Relaxed structures from a DFT study of BH2Cl adsorbed on Mo(321)

They can include metastable forms and reference structures, such as a clean host or a free molecule. Learned potentials proposed many of the starting structures, and made any amorphous part.

A slab (BClH2Mo66), relaxed in rev-vdW-DF2 with the first 30 atoms held:
70
Lattice="9.9571 0 0 -1.9914 11.1768 0 0 0 25" pbc="T T F"
Mo 0 0 6
Mo 7.966 1.863 6
Mo 5.974 3.726 6
Mo 3.983 5.588 6
Mo 1.991 7.451 6
Mo 0 9.314 6
Mo 2.987 0.532 6.841
Mo 0.996 2.395 6.841
Mo 8.961 4.258 6.841
Mo 6.97 6.121 6.841
Mo 4.978 7.983 6.841
Mo 2.987 9.846 6.841
Mo 5.974 1.065 7.683
Mo 3.983 2.927 7.683
Mo 1.991 4.79 7.683
Mo 0 6.653 7.683
Mo 7.966 8.516 7.683
Mo 5.974 10.379 7.683
Mo 8.961 1.597 8.525
Mo 6.97 3.46 8.525
Mo 4.978 5.322 8.525
Mo 2.987 7.185 8.525
Mo 0.996 9.048 8.525
Mo -0.996 10.911 8.525
Mo 3.983 0.266 9.366
Mo 1.991 2.129 9.366
Mo 0 3.992 9.366
Mo 7.966 5.854 9.366
Mo 5.974 7.717 9.366
Mo 3.983 9.58 9.366
Mo 6.988 0.791 10.212
Mo 4.998 2.654 10.21
Mo 3.012 4.522 10.217
Mo 1.022 6.379 10.211
Mo -0.974 8.241 10.213
Mo 6.993 10.104 10.216
Mo 0.036 1.312 11.067
Mo 8.005 3.168 11.082
Mo 6.014 5.03 11.069
Mo 4.031 6.893 11.066
Mo 2.038 8.756 11.071
Mo 0.041 10.622 11.069
Mo 3 1.853 11.865
Mo 1.034 3.706 11.912
Mo -0.956 5.561 11.915
Mo 7.011 7.419 11.901
Mo 5.015 9.287 11.912
Mo 3.009 11.155 11.909
Mo 5.975 2.379 12.729
Mo 7.996 0.499 12.755
Mo 3.995 4.242 12.76
Mo 2.022 6.123 12.773
Mo 0.028 7.977 12.755
Mo 7.997 9.831 12.768
Mo 0.967 1.094 13.482
Mo 8.934 2.9 13.517
Mo 6.967 4.844 13.549
Mo 4.963 6.666 13.486
Mo 2.974 8.513 13.493
Mo 0.999 10.407 13.479
Mo 3.911 1.625 14.244
Mo 1.975 3.459 14.242
Mo 0.038 5.329 14.215
Mo 7.961 7.182 14.217
Mo 5.968 9.019 14.244
Mo 4.046 10.884 14.252
B 5.988 1.836 15.192
Cl 7.316 3.253 15.577
H 6.497 0.832 15.794
H 4.965 2.264 15.822

A slab (BClH2Mo66), relaxed in rev-vdW-DF2 with the first 30 atoms held:
70
Lattice="9.9571 0 0 -1.9914 11.1768 0 0 0 25" pbc="T T F"
Mo 0 0 6
Mo 7.966 1.863 6
Mo 5.974 3.726 6
Mo 3.983 5.588 6
Mo 1.991 7.451 6
Mo 0 9.314 6
Mo 2.987 0.532 6.841
Mo 0.996 2.395 6.841
Mo 8.961 4.258 6.841
Mo 6.97 6.121 6.841
Mo 4.978 7.983 6.841
Mo 2.987 9.846 6.841
Mo 5.974 1.065 7.683
Mo 3.983 2.927 7.683
Mo 1.991 4.79 7.683
Mo 0 6.653 7.683
Mo 7.966 8.516 7.683
Mo 5.974 10.379 7.683
Mo 8.961 1.597 8.525
Mo 6.97 3.46 8.525
Mo 4.978 5.322 8.525
Mo 2.987 7.185 8.525
Mo 0.996 9.048 8.525
Mo -0.996 10.911 8.525
Mo 3.983 0.266 9.366
Mo 1.991 2.129 9.366
Mo 0 3.992 9.366
Mo 7.966 5.854 9.366
Mo 5.974 7.717 9.366
Mo 3.983 9.58 9.366
Mo 6.987 0.792 10.214
Mo 5.004 2.66 10.217
Mo 3.002 4.522 10.226
Mo 1.012 6.376 10.193
Mo -0.977 8.251 10.219
Mo 6.99 10.107 10.211
Mo 0.042 1.308 11.068
Mo 8.009 3.173 11.069
Mo 6.015 5.036 11.072
Mo 4.025 6.899 11.076
Mo 2.021 8.751 11.061
Mo 0.042 10.623 11.069
Mo 3.028 1.839 11.897
Mo 1.022 3.709 11.92
Mo -0.972 5.587 11.864
Mo 7.018 7.429 11.903
Mo 5.018 9.281 11.912
Mo 3.028 11.16 11.906
Mo 7.997 0.516 12.754
Mo 6.002 2.386 12.776
Mo 4.012 4.205 12.767
Mo 1.977 6.094 12.764
Mo 0.02 7.961 12.753
Mo 7.975 9.826 12.777
Mo 0.971 1.093 13.487
Mo 8.944 2.964 13.461
Mo 7.006 4.797 13.473
Mo 4.965 6.652 13.527
Mo 0.947 10.43 13.491
Mo 2.944 8.601 13.55
Mo 3.961 1.57 14.241
Mo 7.992 7.141 14.218
Mo 5.966 9.052 14.22
Mo 3.978 10.92 14.227
Mo 1.996 3.372 14.273
Mo 0.012 5.362 14.323
B 3.072 6.702 14.684
H 3.99 6.144 15.329
H 2.573 7.702 15.299
Cl 1.033 4.357 16.331

A slab (BClH2Mo66), relaxed in rev-vdW-DF2 with the first 30 atoms held:
70
Lattice="9.9571 0 0 -1.9914 11.1768 0 0 0 25" pbc="T T F"
Mo 0 0 6
Mo 7.966 1.863 6
Mo 5.974 3.726 6
Mo 3.983 5.588 6
Mo 1.991 7.451 6
Mo 0 9.314 6
Mo 2.987 0.532 6.841
Mo 0.996 2.395 6.841
Mo 8.961 4.258 6.841
Mo 6.97 6.121 6.841
Mo 4.978 7.983 6.841
Mo 2.987 9.846 6.841
Mo 5.974 1.065 7.683
Mo 3.983 2.927 7.683
Mo 1.991 4.79 7.683
Mo 0 6.653 7.683
Mo 7.966 8.516 7.683
Mo 5.974 10.379 7.683
Mo 8.961 1.597 8.525
Mo 6.97 3.46 8.525
Mo 4.978 5.322 8.525
Mo 2.987 7.185 8.525
Mo 0.996 9.048 8.525
Mo -0.996 10.911 8.525
Mo 3.983 0.266 9.366
Mo 1.991 2.129 9.366
Mo 0 3.992 9.366
Mo 7.966 5.854 9.366
Mo 5.974 7.717 9.366
Mo 3.983 9.58 9.366
Mo 6.994 0.792 10.219
Mo 5.001 2.652 10.223
Mo 3.008 4.514 10.219
Mo 1.02 6.375 10.215
Mo -0.973 8.243 10.209
Mo 6.994 10.107 10.217
Mo 0.04 1.312 11.076
Mo 8.001 3.163 11.054
Mo 6.017 5.027 11.078
Mo 4.026 6.889 11.072
Mo 2.032 8.752 11.068
Mo 0.044 10.623 11.062
Mo 3.03 1.851 11.916
Mo 1.023 3.718 11.919
Mo -0.974 5.565 11.882
Mo 7.007 7.439 11.9
Mo 5.016 9.289 11.9
Mo 3.025 11.152 11.903
Mo 7.994 0.52 12.766
Mo 6.012 2.377 12.771
Mo 4.028 4.238 12.781
Mo 2.021 6.082 12.775
Mo 0.027 7.966 12.756
Mo 7.995 9.831 12.768
Mo 0.997 1.042 13.472
Mo 8.963 2.925 13.536
Mo 6.961 4.828 13.463
Mo 4.944 6.683 13.488
Mo 2.949 8.525 13.482
Mo 0.971 10.386 13.479
Mo 3.976 1.569 14.234
Mo 7.941 7.212 14.224
Mo 5.941 9.018 14.218
Mo 3.966 10.881 14.216
Mo 1.977 3.38 14.277
Mo -0.019 5.369 14.26
H 9.013 2.663 15.594
B 0.034 3.456 15.604
H 1.097 2.97 16.084
Cl -0.441 4.994 16.693

A slab (BClH2Mo66), relaxed in rev-vdW-DF2 with the first 30 atoms held:
70
Lattice="9.9571 0 0 -1.9914 11.1768 0 0 0 25" pbc="T T F"
Mo 0 0 6
Mo 7.966 1.863 6
Mo 5.974 3.726 6
Mo 3.983 5.588 6
Mo 1.991 7.451 6
Mo 0 9.314 6
Mo 2.987 0.532 6.841
Mo 0.996 2.395 6.841
Mo 8.961 4.258 6.841
Mo 6.97 6.121 6.841
Mo 4.978 7.983 6.841
Mo 2.987 9.846 6.841
Mo 5.974 1.065 7.683
Mo 3.983 2.927 7.683
Mo 1.991 4.79 7.683
Mo 0 6.653 7.683
Mo 7.966 8.516 7.683
Mo 5.974 10.379 7.683
Mo 8.961 1.597 8.525
Mo 6.97 3.46 8.525
Mo 4.978 5.322 8.525
Mo 2.987 7.185 8.525
Mo 0.996 9.048 8.525
Mo -0.996 10.911 8.525
Mo 3.983 0.266 9.366
Mo 1.991 2.129 9.366
Mo 0 3.992 9.366
Mo 7.966 5.854 9.366
Mo 5.974 7.717 9.366
Mo 3.983 9.58 9.366
Mo 6.985 0.79 10.22
Mo 5.003 2.662 10.216
Mo 3.008 4.524 10.213
Mo 1.01 6.379 10.187
Mo -0.979 8.247 10.226
Mo 6.982 10.106 10.22
Mo 0.042 1.304 11.073
Mo 8.01 3.168 11.071
Mo 6.02 5.033 11.073
Mo 4.029 6.907 11.081
Mo 2.024 8.761 11.055
Mo 0.035 10.625 11.066
Mo 3.029 1.847 11.896
Mo 1.037 3.697 11.899
Mo -0.951 5.574 11.905
Mo 7.013 7.432 11.897
Mo 5.008 9.302 11.935
Mo 2.997 11.171 11.868
Mo 1.995 6.111 12.722
Mo 0.012 7.994 12.745
Mo 7.969 0.514 12.769
Mo 6.005 2.361 12.777
Mo 4.014 4.228 12.766
Mo 7.97 9.829 12.792
Mo 0.971 1.11 13.484
Mo 8.947 2.949 13.478
Mo 6.972 4.802 13.489
Mo 4.984 6.667 13.516
Mo 2.948 8.566 13.545
Mo 0.986 10.423 13.472
Mo 4.007 1.553 14.233
Mo 1.983 3.457 14.215
Mo 0.037 5.335 14.224
Mo 7.951 7.17 14.219
Mo 6.002 8.991 14.29
Mo 3.967 10.942 14.33
B 2.924 6.637 14.765
H 2.544 7.794 15.235
H 3.23 5.958 15.724
Cl 5.166 10.145 16.307

A slab (BClH2Mo66), relaxed in rev-vdW-DF2 with the first 30 atoms held:
70
Lattice="9.9571 0 0 -1.9914 11.1768 0 0 0 25" pbc="T T F"
Mo 0 0 6
Mo 7.966 1.863 6
Mo 5.974 3.726 6
Mo 3.983 5.588 6
Mo 1.991 7.451 6
Mo 0 9.314 6
Mo 2.987 0.532 6.841
Mo 0.996 2.395 6.841
Mo 8.961 4.258 6.841
Mo 6.97 6.121 6.841
Mo 4.978 7.983 6.841
Mo 2.987 9.846 6.841
Mo 5.974 1.065 7.683
Mo 3.983 2.927 7.683
Mo 1.991 4.79 7.683
Mo 0 6.653 7.683
Mo 7.966 8.516 7.683
Mo 5.974 10.379 7.683
Mo 8.961 1.597 8.525
Mo 6.97 3.46 8.525
Mo 4.978 5.322 8.525
Mo 2.987 7.185 8.525
Mo 0.996 9.048 8.525
Mo -0.996 10.911 8.525
Mo 3.983 0.266 9.366
Mo 1.991 2.129 9.366
Mo 0 3.992 9.366
Mo 7.966 5.854 9.366
Mo 5.974 7.717 9.366
Mo 3.983 9.58 9.366
Mo 6.995 0.795 10.217
Mo 5.005 2.654 10.219
Mo 3.006 4.516 10.224
Mo 1.017 6.377 10.219
Mo -0.972 8.239 10.215
Mo 6.993 10.106 10.206
Mo 6.003 5.023 11.045
Mo 0.046 1.311 11.062
Mo 8.006 3.177 11.079
Mo 4.027 6.888 11.079
Mo 2.034 8.751 11.072
Mo 0.042 10.614 11.066
Mo 3.029 1.836 11.901
Mo 1.034 3.722 11.926
Mo -0.971 5.586 11.906
Mo 6.99 7.429 11.894
Mo 5.019 9.3 11.898
Mo 3.025 11.15 11.897
Mo 7.998 0.519 12.768
Mo 6.008 2.376 12.769
Mo 4.017 4.234 12.769
Mo 2.033 6.099 12.792
Mo 0.036 7.942 12.771
Mo 7.999 9.834 12.755
Mo 0.975 1.075 13.479
Mo 8.972 2.916 13.467
Mo 6.984 4.786 13.517
Mo 4.965 6.691 13.466
Mo 2.957 8.543 13.486
Mo 0.96 10.384 13.482
Mo 3.972 1.556 14.218
Mo 2.015 3.411 14.229
Mo 5.958 9.068 14.238
Mo 3.963 10.875 14.215
Mo -0.003 5.268 14.293
Mo 7.903 7.304 14.262
H 6.918 4.583 15.53
B 7.869 5.42 15.568
H 7.492 6.539 16.046
Cl -0.682 4.803 16.68
